Relaxed structures from a DFT study of these cases:
- a 2-atom Au cluster on bare TaC(100)
- a single Au adatom on bare TaC(100)
- a 3-atom Au cluster on bare TaC(100)
- a 4-atom Au cluster on bare TaC(100)
- a 5-atom Au cluster on bare TaC(100)
- a 6-atom Au cluster on bare TaC(100)

They can include metastable forms and reference structures, such as a clean host or a free molecule. Learned potentials proposed many of the starting structures, and made any amorphous part.

A slab (Au4C52Ta52), relaxed in PBEsol with the first 52 atoms held:
108
Lattice="11.3545 0 0 0 11.3545 0 0 0 25.2" pbc="T T F"
C 0 0 2
Ta 2.184 0.437 2
C 4.367 0.873 2
Ta 6.551 1.31 2
C 8.734 1.747 2
Ta 10.918 2.184 2
C 1.747 2.62 2
Ta 3.93 3.057 2
C 6.114 3.494 2
Ta 8.298 3.93 2
C 10.481 4.367 2
Ta 1.31 4.804 2
C 3.494 5.24 2
Ta 5.677 5.677 2
C 7.861 6.114 2
Ta 10.044 6.551 2
C 0.873 6.987 2
Ta 3.057 7.424 2
C 5.24 7.861 2
Ta 7.424 8.298 2
C 9.608 8.734 2
Ta 0.437 9.171 2
C 2.62 9.608 2
Ta 4.804 10.044 2
C 6.987 10.481 2
Ta 9.171 10.918 2
Ta 0 0 4.227
C 2.184 0.437 4.227
Ta 4.367 0.873 4.227
C 6.551 1.31 4.227
Ta 8.734 1.747 4.227
C 10.918 2.184 4.227
Ta 1.747 2.62 4.227
C 3.93 3.057 4.227
Ta 6.114 3.494 4.227
C 8.298 3.93 4.227
Ta 10.481 4.367 4.227
C 1.31 4.804 4.227
Ta 3.494 5.24 4.227
C 5.677 5.677 4.227
Ta 7.861 6.114 4.227
C 10.044 6.551 4.227
Ta 0.873 6.987 4.227
C 3.057 7.424 4.227
Ta 5.24 7.861 4.227
C 7.424 8.298 4.227
Ta 9.608 8.734 4.227
C 0.437 9.171 4.227
Ta 2.62 9.608 4.227
C 4.804 10.044 4.227
Ta 6.987 10.481 4.227
C 9.171 10.918 4.227
Ta 2.183 0.446 6.395
Ta 6.547 1.319 6.394
Ta 10.921 2.189 6.4
Ta 3.93 3.076 6.406
C 6.114 3.496 6.438
Ta 8.291 3.942 6.405
Ta 1.317 4.802 6.404
Ta 5.679 5.684 6.418
Ta 10.028 6.546 6.398
Ta 3.077 7.42 6.397
Ta 7.41 8.286 6.397
Ta 0.441 9.172 6.388
Ta 4.803 10.037 6.383
Ta 9.177 10.915 6.391
C 0.002 0.001 6.458
C 4.365 0.877 6.454
C 8.735 1.748 6.457
C 1.75 2.625 6.473
C 10.48 4.369 6.47
C 3.495 5.246 6.473
C 7.857 6.114 6.474
C 0.873 6.988 6.454
C 5.241 7.862 6.487
C 9.607 8.732 6.454
C 2.62 9.608 6.456
C 6.989 10.48 6.456
Ta 4.37 0.834 8.519
Ta 8.75 1.712 8.525
Ta 1.73 2.61 8.548
Ta 6.127 3.427 8.519
Ta 10.503 4.37 8.543
Ta 0.857 6.995 8.519
Ta 9.617 8.744 8.52
Ta 2.61 9.6 8.522
Ta 6.998 10.479 8.521
Ta 0.004 11.347 8.525
Ta 3.446 5.284 8.579
C 5.686 5.639 8.608
Ta 7.889 6.166 8.582
Ta 5.233 7.912 8.602
C 2.18 0.434 8.694
C 6.554 1.282 8.683
C 10.919 2.178 8.707
C 3.923 3.014 8.7
C 8.319 3.891 8.699
C 1.302 4.812 8.706
C 10.053 6.559 8.697
C 3.045 7.432 8.683
C 7.436 8.303 8.683
C 0.44 9.175 8.696
C 4.804 10.04 8.713
C 9.173 10.909 8.707
Au 4.213 3.581 10.736
Au 7.829 4.3 10.736
Au 5.585 6.142 10.704
Au 5.955 4.274 12.581

A slab (Au5C52Ta52), relaxed in r2SCAN+rVV10 with the first 52 atoms held:
109
Lattice="11.3545 0 0 0 11.3545 0 0 0 25.2" pbc="T T F"
C 0 0 2
Ta 2.184 0.437 2
C 4.367 0.873 2
Ta 6.551 1.31 2
C 8.734 1.747 2
Ta 10.918 2.184 2
C 1.747 2.62 2
Ta 3.93 3.057 2
C 6.114 3.494 2
Ta 8.298 3.93 2
C 10.481 4.367 2
Ta 1.31 4.804 2
C 3.494 5.24 2
Ta 5.677 5.677 2
C 7.861 6.114 2
Ta 10.044 6.551 2
C 0.873 6.987 2
Ta 3.057 7.424 2
C 5.24 7.861 2
Ta 7.424 8.298 2
C 9.608 8.734 2
Ta 0.437 9.171 2
C 2.62 9.608 2
Ta 4.804 10.044 2
C 6.987 10.481 2
Ta 9.171 10.918 2
Ta 0 0 4.227
C 2.184 0.437 4.227
Ta 4.367 0.873 4.227
C 6.551 1.31 4.227
Ta 8.734 1.747 4.227
C 10.918 2.184 4.227
Ta 1.747 2.62 4.227
C 3.93 3.057 4.227
Ta 6.114 3.494 4.227
C 8.298 3.93 4.227
Ta 10.481 4.367 4.227
C 1.31 4.804 4.227
Ta 3.494 5.24 4.227
C 5.677 5.677 4.227
Ta 7.861 6.114 4.227
C 10.044 6.551 4.227
Ta 0.873 6.987 4.227
C 3.057 7.424 4.227
Ta 5.24 7.861 4.227
C 7.424 8.298 4.227
Ta 9.608 8.734 4.227
C 0.437 9.171 4.227
Ta 2.62 9.608 4.227
C 4.804 10.044 4.227
Ta 6.987 10.481 4.227
C 9.171 10.918 4.227
Ta 2.158 0.433 6.417
Ta 6.55 1.344 6.409
Ta 10.919 2.149 6.408
Ta 3.956 3.061 6.417
Ta 8.261 3.962 6.419
Ta 1.311 4.795 6.392
Ta 5.71 5.652 6.424
Ta 10.012 6.578 6.418
Ta 3.057 7.424 6.397
Ta 7.456 8.27 6.417
Ta 0.404 9.197 6.424
Ta 4.803 10.054 6.391
Ta 9.208 10.886 6.419
C 0.001 0 6.48
C 4.363 0.873 6.479
C 8.735 1.747 6.473
C 1.751 2.621 6.478
C 6.114 3.494 6.481
C 10.476 4.366 6.475
C 3.499 5.242 6.477
C 7.861 6.115 6.503
C 0.866 6.989 6.478
C 5.247 7.86 6.478
C 9.607 8.733 6.503
C 2.615 9.606 6.477
C 6.993 10.482 6.474
Ta 8.735 1.746 8.543
Ta 10.486 4.361 8.538
Ta 3.489 5.249 8.547
Ta 0.879 6.979 8.543
Ta 5.234 7.87 8.543
Ta 2.625 9.599 8.547
Ta 6.982 10.488 8.537
Ta 4.365 0.863 8.555
Ta 1.749 2.631 8.555
Ta 0.012 0.018 8.683
C 2.205 0.438 8.691
C 6.559 1.296 8.691
C 10.91 2.198 8.689
C 3.908 3.056 8.689
Ta 6.102 3.475 8.685
C 8.315 3.915 8.68
C 1.306 4.801 8.725
C 5.65 5.69 8.673
Ta 7.86 6.109 8.724
C 10.07 6.534 8.663
C 3.057 7.425 8.724
C 7.398 8.315 8.664
Ta 9.608 8.738 8.723
C 0.463 9.159 8.676
C 4.807 10.047 8.724
C 9.153 10.932 8.677
Au 8.713 7.422 11.132
Au 7.262 5.259 11.228
Au 10.191 9.566 11.235
Au 0.314 0.421 11.284
Au 5.686 3.118 11.28

A slab (Au5C52Ta52), relaxed in r2SCAN+rVV10 with the first 52 atoms held:
109
Lattice="11.3545 0 0 0 11.3545 0 0 0 25.2" pbc="T T F"
C 0 0 2
Ta 2.184 0.437 2
C 4.367 0.873 2
Ta 6.551 1.31 2
C 8.734 1.747 2
Ta 10.918 2.184 2
C 1.747 2.62 2
Ta 3.93 3.057 2
C 6.114 3.494 2
Ta 8.298 3.93 2
C 10.481 4.367 2
Ta 1.31 4.804 2
C 3.494 5.24 2
Ta 5.677 5.677 2
C 7.861 6.114 2
Ta 10.044 6.551 2
C 0.873 6.987 2
Ta 3.057 7.424 2
C 5.24 7.861 2
Ta 7.424 8.298 2
C 9.608 8.734 2
Ta 0.437 9.171 2
C 2.62 9.608 2
Ta 4.804 10.044 2
C 6.987 10.481 2
Ta 9.171 10.918 2
Ta 0 0 4.227
C 2.184 0.437 4.227
Ta 4.367 0.873 4.227
C 6.551 1.31 4.227
Ta 8.734 1.747 4.227
C 10.918 2.184 4.227
Ta 1.747 2.62 4.227
C 3.93 3.057 4.227
Ta 6.114 3.494 4.227
C 8.298 3.93 4.227
Ta 10.481 4.367 4.227
C 1.31 4.804 4.227
Ta 3.494 5.24 4.227
C 5.677 5.677 4.227
Ta 7.861 6.114 4.227
C 10.044 6.551 4.227
Ta 0.873 6.987 4.227
C 3.057 7.424 4.227
Ta 5.24 7.861 4.227
C 7.424 8.298 4.227
Ta 9.608 8.734 4.227
C 0.437 9.171 4.227
Ta 2.62 9.608 4.227
C 4.804 10.044 4.227
Ta 6.987 10.481 4.227
C 9.171 10.918 4.227
Ta 2.163 0.463 6.412
Ta 6.553 1.299 6.393
Ta 10.948 2.168 6.423
Ta 3.899 3.085 6.416
Ta 8.299 3.928 6.396
Ta 1.341 4.782 6.414
Ta 5.643 5.703 6.424
Ta 10.04 6.553 6.391
Ta 3.09 7.407 6.425
Ta 7.395 8.294 6.417
Ta 0.445 9.193 6.409
Ta 4.793 10.007 6.417
Ta 9.193 10.922 6.418
C 0.004 -0.001 6.488
C 4.366 0.874 6.471
C 8.739 1.747 6.477
C 1.749 2.623 6.497
C 6.108 3.494 6.478
C 10.488 4.365 6.477
C 3.493 5.243 6.501
C 7.853 6.111 6.474
C 0.877 6.987 6.477
C 5.239 7.86 6.482
C 9.603 8.732 6.47
C 2.616 9.609 6.488
C 6.988 10.479 6.481
Ta 4.376 0.873 8.538
Ta 8.735 1.75 8.548
Ta 6.121 3.485 8.543
Ta 10.478 4.369 8.545
Ta 7.863 6.104 8.546
Ta 0.863 6.986 8.542
Ta 9.602 8.72 8.541
C 2.219 0.444 8.603
Ta 2.622 9.611 8.597
Ta 6.992 10.488 8.558
Ta 11.341 11.353 8.636
C 6.556 1.31 8.721
C 10.906 2.186 8.711
Ta 1.746 2.621 8.707
C 3.962 3.044 8.659
C 8.299 3.927 8.723
C 1.283 4.816 8.662
Ta 3.492 5.241 8.717
C 5.699 5.667 8.686
C 10.042 6.548 8.72
C 3.031 7.441 8.677
Ta 5.25 7.872 8.687
C 7.439 8.294 8.692
C 0.416 9.135 8.661
C 4.792 10.066 8.703
C 9.171 10.913 8.739
Au 1.052 10.281 10.98
Au 2.594 3.937 11.129
Au 1.593 1.525 11.211
Au 3.953 6.161 11.23
Au 5.439 8.364 11.286

A slab (Au5C52Ta52), relaxed in r2SCAN+rVV10 with the first 52 atoms held:
109
Lattice="11.3545 0 0 0 11.3545 0 0 0 25.2" pbc="T T F"
C 0 0 2
Ta 2.184 0.437 2
C 4.367 0.873 2
Ta 6.551 1.31 2
C 8.734 1.747 2
Ta 10.918 2.184 2
C 1.747 2.62 2
Ta 3.93 3.057 2
C 6.114 3.494 2
Ta 8.298 3.93 2
C 10.481 4.367 2
Ta 1.31 4.804 2
C 3.494 5.24 2
Ta 5.677 5.677 2
C 7.861 6.114 2
Ta 10.044 6.551 2
C 0.873 6.987 2
Ta 3.057 7.424 2
C 5.24 7.861 2
Ta 7.424 8.298 2
C 9.608 8.734 2
Ta 0.437 9.171 2
C 2.62 9.608 2
Ta 4.804 10.044 2
C 6.987 10.481 2
Ta 9.171 10.918 2
Ta 0 0 4.227
C 2.184 0.437 4.227
Ta 4.367 0.873 4.227
C 6.551 1.31 4.227
Ta 8.734 1.747 4.227
C 10.918 2.184 4.227
Ta 1.747 2.62 4.227
C 3.93 3.057 4.227
Ta 6.114 3.494 4.227
C 8.298 3.93 4.227
Ta 10.481 4.367 4.227
C 1.31 4.804 4.227
Ta 3.494 5.24 4.227
C 5.677 5.677 4.227
Ta 7.861 6.114 4.227
C 10.044 6.551 4.227
Ta 0.873 6.987 4.227
C 3.057 7.424 4.227
Ta 5.24 7.861 4.227
C 7.424 8.298 4.227
Ta 9.608 8.734 4.227
C 0.437 9.171 4.227
Ta 2.62 9.608 4.227
C 4.804 10.044 4.227
Ta 6.987 10.481 4.227
C 9.171 10.918 4.227
Ta 2.199 0.438 6.412
Ta 6.55 1.31 6.428
Ta 10.902 2.183 6.412
Ta 3.943 3.049 6.411
Ta 8.289 3.917 6.411
Ta 1.316 4.801 6.407
Ta 5.678 5.661 6.412
Ta 10.041 6.545 6.407
Ta 3.06 7.43 6.407
Ta 7.423 8.314 6.412
Ta 0.431 9.174 6.407
Ta 4.812 10.058 6.412
Ta 9.158 10.926 6.411
C 11.353 0.002 6.474
C 4.369 0.874 6.476
C 8.731 1.746 6.476
C 1.748 2.619 6.474
C 6.114 3.491 6.476
C 10.477 4.365 6.473
C 3.495 5.237 6.473
C 7.859 6.113 6.474
C 0.873 6.987 6.474
C 5.242 7.862 6.474
C 9.606 8.738 6.473
C 2.624 9.61 6.473
C 6.987 10.484 6.476
Ta 1.724 2.623 8.548
Ta 7.864 6.136 8.548
Ta 0.873 6.987 8.548
Ta 5.237 7.839 8.548
Ta 0.022 11.351 8.548
Ta 4.333 0.868 8.603
C 6.551 1.31 8.578
Ta 8.768 1.752 8.603
Ta 6.108 3.527 8.603
Ta 10.496 4.383 8.551
Ta 3.477 5.256 8.551
Ta 9.624 8.719 8.55
Ta 2.605 9.591 8.551
Ta 6.993 10.448 8.603
C 2.173 0.435 8.715
C 10.928 2.185 8.715
C 3.904 3.077 8.742
C 8.317 3.957 8.742
C 1.309 4.809 8.729
C 5.676 5.688 8.715
C 10.049 6.552 8.729
C 3.052 7.423 8.729
C 7.426 8.287 8.715
C 0.438 9.166 8.729
C 4.784 10.018 8.742
C 9.197 10.898 8.742
Au 8.424 0.058 10.84
Au 4.677 2.562 10.84
Au 7.803 3.183 10.84
Au 5.299 10.791 10.84
Au 6.55 1.31 12.194

A slab (Au5C52Ta52), relaxed in r2SCAN+rVV10 with the first 52 atoms held:
109
Lattice="11.3545 0 0 0 11.3545 0 0 0 25.2" pbc="T T F"
C 0 0 2
Ta 2.184 0.437 2
C 4.367 0.873 2
Ta 6.551 1.31 2
C 8.734 1.747 2
Ta 10.918 2.184 2
C 1.747 2.62 2
Ta 3.93 3.057 2
C 6.114 3.494 2
Ta 8.298 3.93 2
C 10.481 4.367 2
Ta 1.31 4.804 2
C 3.494 5.24 2
Ta 5.677 5.677 2
C 7.861 6.114 2
Ta 10.044 6.551 2
C 0.873 6.987 2
Ta 3.057 7.424 2
C 5.24 7.861 2
Ta 7.424 8.298 2
C 9.608 8.734 2
Ta 0.437 9.171 2
C 2.62 9.608 2
Ta 4.804 10.044 2
C 6.987 10.481 2
Ta 9.171 10.918 2
Ta 0 0 4.227
C 2.184 0.437 4.227
Ta 4.367 0.873 4.227
C 6.551 1.31 4.227
Ta 8.734 1.747 4.227
C 10.918 2.184 4.227
Ta 1.747 2.62 4.227
C 3.93 3.057 4.227
Ta 6.114 3.494 4.227
C 8.298 3.93 4.227
Ta 10.481 4.367 4.227
C 1.31 4.804 4.227
Ta 3.494 5.24 4.227
C 5.677 5.677 4.227
Ta 7.861 6.114 4.227
C 10.044 6.551 4.227
Ta 0.873 6.987 4.227
C 3.057 7.424 4.227
Ta 5.24 7.861 4.227
C 7.424 8.298 4.227
Ta 9.608 8.734 4.227
C 0.437 9.171 4.227
Ta 2.62 9.608 4.227
C 4.804 10.044 4.227
Ta 6.987 10.481 4.227
C 9.171 10.918 4.227
Ta 2.185 0.421 6.409
Ta 6.55 1.304 6.407
Ta 10.918 2.189 6.407
Ta 3.929 3.072 6.41
Ta 8.292 3.931 6.407
Ta 1.318 4.82 6.413
Ta 5.661 5.686 6.413
Ta 10.06 6.552 6.409
Ta 3.057 7.424 6.428
Ta 7.409 8.296 6.409
Ta 0.453 9.162 6.413
Ta 4.795 10.029 6.413
Ta 9.177 10.917 6.407
C 4.366 0.872 6.474
C 8.734 1.747 6.473
C 1.748 2.622 6.474
C 6.112 3.496 6.473
C 10.484 4.369 6.473
C 3.492 5.242 6.476
C 7.859 6.115 6.474
C 0.875 6.989 6.476
C 5.238 7.859 6.476
C 9.609 8.733 6.474
C 2.622 9.605 6.476
C 6.985 10.479 6.473
C 0.002 11.352 6.473
Ta 4.371 0.895 8.547
Ta 8.734 1.747 8.549
Ta 1.743 2.597 8.547
Ta 7.883 6.11 8.547
Ta 9.586 8.739 8.547
Ta 11.338 0.014 8.55
Ta 6.13 3.478 8.55
Ta 10.467 4.351 8.55
Ta 3.498 5.206 8.603
Ta 0.839 6.984 8.603
C 3.058 7.423 8.576
Ta 5.275 7.867 8.603
Ta 2.615 9.643 8.604
Ta 7.002 10.497 8.55
C 2.182 0.447 8.715
C 6.555 1.31 8.731
C 10.914 2.183 8.73
C 3.932 3.046 8.714
C 8.298 3.926 8.731
C 1.29 4.778 8.747
C 5.703 5.657 8.746
C 10.034 6.549 8.715
C 7.435 8.299 8.714
C 0.411 9.19 8.749
C 4.824 10.07 8.748
C 9.171 10.922 8.73
Au 1.809 5.559 10.842
Au 4.929 6.172 10.84
Au 1.205 8.663 10.847
Au 4.3 9.283 10.845
Au 3.068 7.41 12.225

A slab (Au5C52Ta52), relaxed in RPBE with the first 52 atoms held:
109
Lattice="11.3545 0 0 0 11.3545 0 0 0 25.2" pbc="T T F"
C 0 0 2
Ta 2.184 0.437 2
C 4.367 0.873 2
Ta 6.551 1.31 2
C 8.734 1.747 2
Ta 10.918 2.184 2
C 1.747 2.62 2
Ta 3.93 3.057 2
C 6.114 3.494 2
Ta 8.298 3.93 2
C 10.481 4.367 2
Ta 1.31 4.804 2
C 3.494 5.24 2
Ta 5.677 5.677 2
C 7.861 6.114 2
Ta 10.044 6.551 2
C 0.873 6.987 2
Ta 3.057 7.424 2
C 5.24 7.861 2
Ta 7.424 8.298 2
C 9.608 8.734 2
Ta 0.437 9.171 2
C 2.62 9.608 2
Ta 4.804 10.044 2
C 6.987 10.481 2
Ta 9.171 10.918 2
Ta 0 0 4.227
C 2.184 0.437 4.227
Ta 4.367 0.873 4.227
C 6.551 1.31 4.227
Ta 8.734 1.747 4.227
C 10.918 2.184 4.227
Ta 1.747 2.62 4.227
C 3.93 3.057 4.227
Ta 6.114 3.494 4.227
C 8.298 3.93 4.227
Ta 10.481 4.367 4.227
C 1.31 4.804 4.227
Ta 3.494 5.24 4.227
C 5.677 5.677 4.227
Ta 7.861 6.114 4.227
C 10.044 6.551 4.227
Ta 0.873 6.987 4.227
C 3.057 7.424 4.227
Ta 5.24 7.861 4.227
C 7.424 8.298 4.227
Ta 9.608 8.734 4.227
C 0.437 9.171 4.227
Ta 2.62 9.608 4.227
C 4.804 10.044 4.227
Ta 6.987 10.481 4.227
C 9.171 10.918 4.227
Ta 6.551 1.339 6.442
Ta 10.917 2.155 6.443
Ta 1.31 4.797 6.425
Ta 3.057 7.424 6.43
Ta 4.804 10.051 6.425
C 0 0 6.51
Ta 2.162 0.434 6.452
C 4.364 0.873 6.503
C 8.734 1.747 6.498
C 1.75 2.621 6.503
Ta 3.952 3.06 6.453
C 6.113 3.494 6.51
Ta 8.266 3.959 6.455
C 10.476 4.367 6.5
C 3.499 5.241 6.5
Ta 5.706 5.656 6.463
C 7.86 6.115 6.531
Ta 10.016 6.576 6.454
C 0.867 6.99 6.504
C 5.247 7.859 6.505
Ta 7.452 8.273 6.454
C 9.608 8.733 6.53
Ta 0.408 9.193 6.462
C 2.615 9.607 6.501
C 6.993 10.48 6.501
Ta 9.202 10.889 6.457
Ta 4.366 0.864 8.609
Ta 8.733 1.748 8.595
Ta 1.748 2.63 8.607
Ta 10.485 4.363 8.591
Ta 3.486 5.247 8.6
Ta 0.879 6.981 8.598
Ta 5.234 7.867 8.6
Ta 2.627 9.602 8.6
Ta 6.984 10.485 8.593
Ta 6.101 3.473 8.75
C 8.316 3.916 8.745
C 10.067 6.538 8.736
C 7.401 8.31 8.736
C 0.463 9.161 8.747
Ta 0.014 0.02 8.751
C 2.208 0.438 8.756
C 6.561 1.292 8.753
C 10.907 2.2 8.755
C 3.908 3.057 8.757
C 1.306 4.803 8.794
C 5.65 5.686 8.753
Ta 7.857 6.108 8.787
C 3.057 7.424 8.793
Ta 9.61 8.74 8.786
C 4.808 10.046 8.794
C 9.154 10.932 8.751
Au 8.73 7.413 11.294
Au 0.438 0.455 11.427
Au 5.882 2.874 11.42
Au 7.264 5.211 11.375
Au 10.213 9.601 11.381

A slab (Au5C52Ta52), relaxed in PBEsol with the first 52 atoms held:
109
Lattice="11.3545 0 0 0 11.3545 0 0 0 25.2" pbc="T T F"
C 0 0 2
Ta 2.184 0.437 2
C 4.367 0.873 2
Ta 6.551 1.31 2
C 8.734 1.747 2
Ta 10.918 2.184 2
C 1.747 2.62 2
Ta 3.93 3.057 2
C 6.114 3.494 2
Ta 8.298 3.93 2
C 10.481 4.367 2
Ta 1.31 4.804 2
C 3.494 5.24 2
Ta 5.677 5.677 2
C 7.861 6.114 2
Ta 10.044 6.551 2
C 0.873 6.987 2
Ta 3.057 7.424 2
C 5.24 7.861 2
Ta 7.424 8.298 2
C 9.608 8.734 2
Ta 0.437 9.171 2
C 2.62 9.608 2
Ta 4.804 10.044 2
C 6.987 10.481 2
Ta 9.171 10.918 2
Ta 0 0 4.227
C 2.184 0.437 4.227
Ta 4.367 0.873 4.227
C 6.551 1.31 4.227
Ta 8.734 1.747 4.227
C 10.918 2.184 4.227
Ta 1.747 2.62 4.227
C 3.93 3.057 4.227
Ta 6.114 3.494 4.227
C 8.298 3.93 4.227
Ta 10.481 4.367 4.227
C 1.31 4.804 4.227
Ta 3.494 5.24 4.227
C 5.677 5.677 4.227
Ta 7.861 6.114 4.227
C 10.044 6.551 4.227
Ta 0.873 6.987 4.227
C 3.057 7.424 4.227
Ta 5.24 7.861 4.227
C 7.424 8.298 4.227
Ta 9.608 8.734 4.227
C 0.437 9.171 4.227
Ta 2.62 9.608 4.227
C 4.804 10.044 4.227
Ta 6.987 10.481 4.227
C 9.171 10.918 4.227
Ta 2.161 0.433 6.407
Ta 6.548 1.34 6.401
Ta 10.921 2.153 6.401
Ta 3.953 3.061 6.407
Ta 8.264 3.957 6.409
Ta 1.312 4.796 6.386
Ta 5.707 5.655 6.412
Ta 10.015 6.574 6.407
Ta 3.057 7.424 6.39
Ta 7.453 8.274 6.407
Ta 0.407 9.193 6.412
Ta 4.801 10.053 6.386
Ta 9.204 10.891 6.408
C 0.001 -0.001 6.462
C 4.363 0.874 6.462
C 8.734 1.747 6.457
C 1.752 2.62 6.462
C 6.113 3.494 6.462
C 10.476 4.366 6.456
C 3.5 5.242 6.459
C 7.86 6.115 6.479
C 0.866 6.989 6.459
C 5.247 7.859 6.459
C 9.608 8.733 6.479
C 2.614 9.607 6.459
C 6.992 10.482 6.456
Ta 4.367 0.866 8.534
Ta 8.734 1.746 8.522
Ta 1.748 2.628 8.534
Ta 10.486 4.362 8.515
Ta 3.489 5.247 8.525
Ta 0.88 6.979 8.52
Ta 5.234 7.869 8.52
Ta 2.625 9.602 8.526
Ta 6.982 10.486 8.516
Ta 0.007 0.013 8.648
Ta 6.106 3.48 8.65
C 10.072 6.532 8.647
C 7.397 8.316 8.648
C 2.208 0.438 8.671
C 6.56 1.296 8.672
C 10.909 2.196 8.674
C 3.908 3.057 8.672
C 8.317 3.914 8.659
C 1.307 4.801 8.698
C 5.649 5.691 8.657
Ta 7.861 6.111 8.674
C 3.057 7.424 8.699
Ta 9.607 8.737 8.674
C 0.464 9.156 8.654
C 4.807 10.047 8.699
C 9.152 10.933 8.661
Au 8.724 7.427 11.057
Au 0.433 0.346 11.233
Au 5.764 3.08 11.238
Au 7.256 5.268 11.166
Au 10.216 9.57 11.167

A slab (Au5C52Ta52), relaxed in RPBE with the first 52 atoms held:
109
Lattice="11.3545 0 0 0 11.3545 0 0 0 25.2" pbc="T T F"
C 0 0 2
Ta 2.184 0.437 2
C 4.367 0.873 2
Ta 6.551 1.31 2
C 8.734 1.747 2
Ta 10.918 2.184 2
C 1.747 2.62 2
Ta 3.93 3.057 2
C 6.114 3.494 2
Ta 8.298 3.93 2
C 10.481 4.367 2
Ta 1.31 4.804 2
C 3.494 5.24 2
Ta 5.677 5.677 2
C 7.861 6.114 2
Ta 10.044 6.551 2
C 0.873 6.987 2
Ta 3.057 7.424 2
C 5.24 7.861 2
Ta 7.424 8.298 2
C 9.608 8.734 2
Ta 0.437 9.171 2
C 2.62 9.608 2
Ta 4.804 10.044 2
C 6.987 10.481 2
Ta 9.171 10.918 2
Ta 0 0 4.227
C 2.184 0.437 4.227
Ta 4.367 0.873 4.227
C 6.551 1.31 4.227
Ta 8.734 1.747 4.227
C 10.918 2.184 4.227
Ta 1.747 2.62 4.227
C 3.93 3.057 4.227
Ta 6.114 3.494 4.227
C 8.298 3.93 4.227
Ta 10.481 4.367 4.227
C 1.31 4.804 4.227
Ta 3.494 5.24 4.227
C 5.677 5.677 4.227
Ta 7.861 6.114 4.227
C 10.044 6.551 4.227
Ta 0.873 6.987 4.227
C 3.057 7.424 4.227
Ta 5.24 7.861 4.227
C 7.424 8.298 4.227
Ta 9.608 8.734 4.227
C 0.437 9.171 4.227
Ta 2.62 9.608 4.227
C 4.804 10.044 4.227
Ta 6.987 10.481 4.227
C 9.171 10.918 4.227
Ta 2.198 0.438 6.444
Ta 10.903 2.183 6.444
Ta 3.943 3.05 6.446
Ta 8.29 3.918 6.446
Ta 1.316 4.801 6.44
Ta 5.678 5.663 6.444
Ta 10.041 6.545 6.44
Ta 3.06 7.43 6.44
Ta 7.423 8.312 6.444
Ta 0.431 9.174 6.44
Ta 4.811 10.057 6.446
Ta 9.158 10.925 6.445
C 11.352 0.002 6.498
C 4.37 0.874 6.511
Ta 6.551 1.31 6.46
C 8.732 1.746 6.511
C 1.749 2.619 6.498
C 6.115 3.491 6.511
C 10.478 4.365 6.499
C 3.495 5.238 6.499
C 7.859 6.112 6.498
C 0.873 6.987 6.5
C 5.242 7.863 6.498
C 9.606 8.737 6.499
C 2.623 9.61 6.499
C 6.986 10.483 6.511
C 6.551 1.31 8.638
Ta 1.734 2.624 8.6
Ta 10.492 4.381 8.605
Ta 3.48 5.251 8.605
Ta 7.865 6.128 8.599
Ta 0.873 6.987 8.601
Ta 5.236 7.848 8.599
Ta 9.621 8.724 8.605
Ta 2.61 9.594 8.605
Ta 0.013 11.35 8.599
Ta 4.339 0.868 8.671
Ta 8.763 1.752 8.671
Ta 6.108 3.522 8.671
Ta 6.993 10.453 8.671
C 2.171 0.435 8.774
C 10.931 2.186 8.774
C 1.308 4.808 8.795
C 5.675 5.69 8.773
C 10.048 6.553 8.795
C 3.053 7.422 8.795
C 7.426 8.285 8.774
C 0.439 9.167 8.795
C 4.789 10.025 8.85
C 3.911 3.072 8.85
C 8.313 3.95 8.851
C 9.19 10.903 8.85
Au 8.379 0.087 11.022
Au 4.721 2.535 11.021
Au 7.776 3.143 11.02
Au 5.329 10.838 11.024
Au 6.553 1.316 12.613
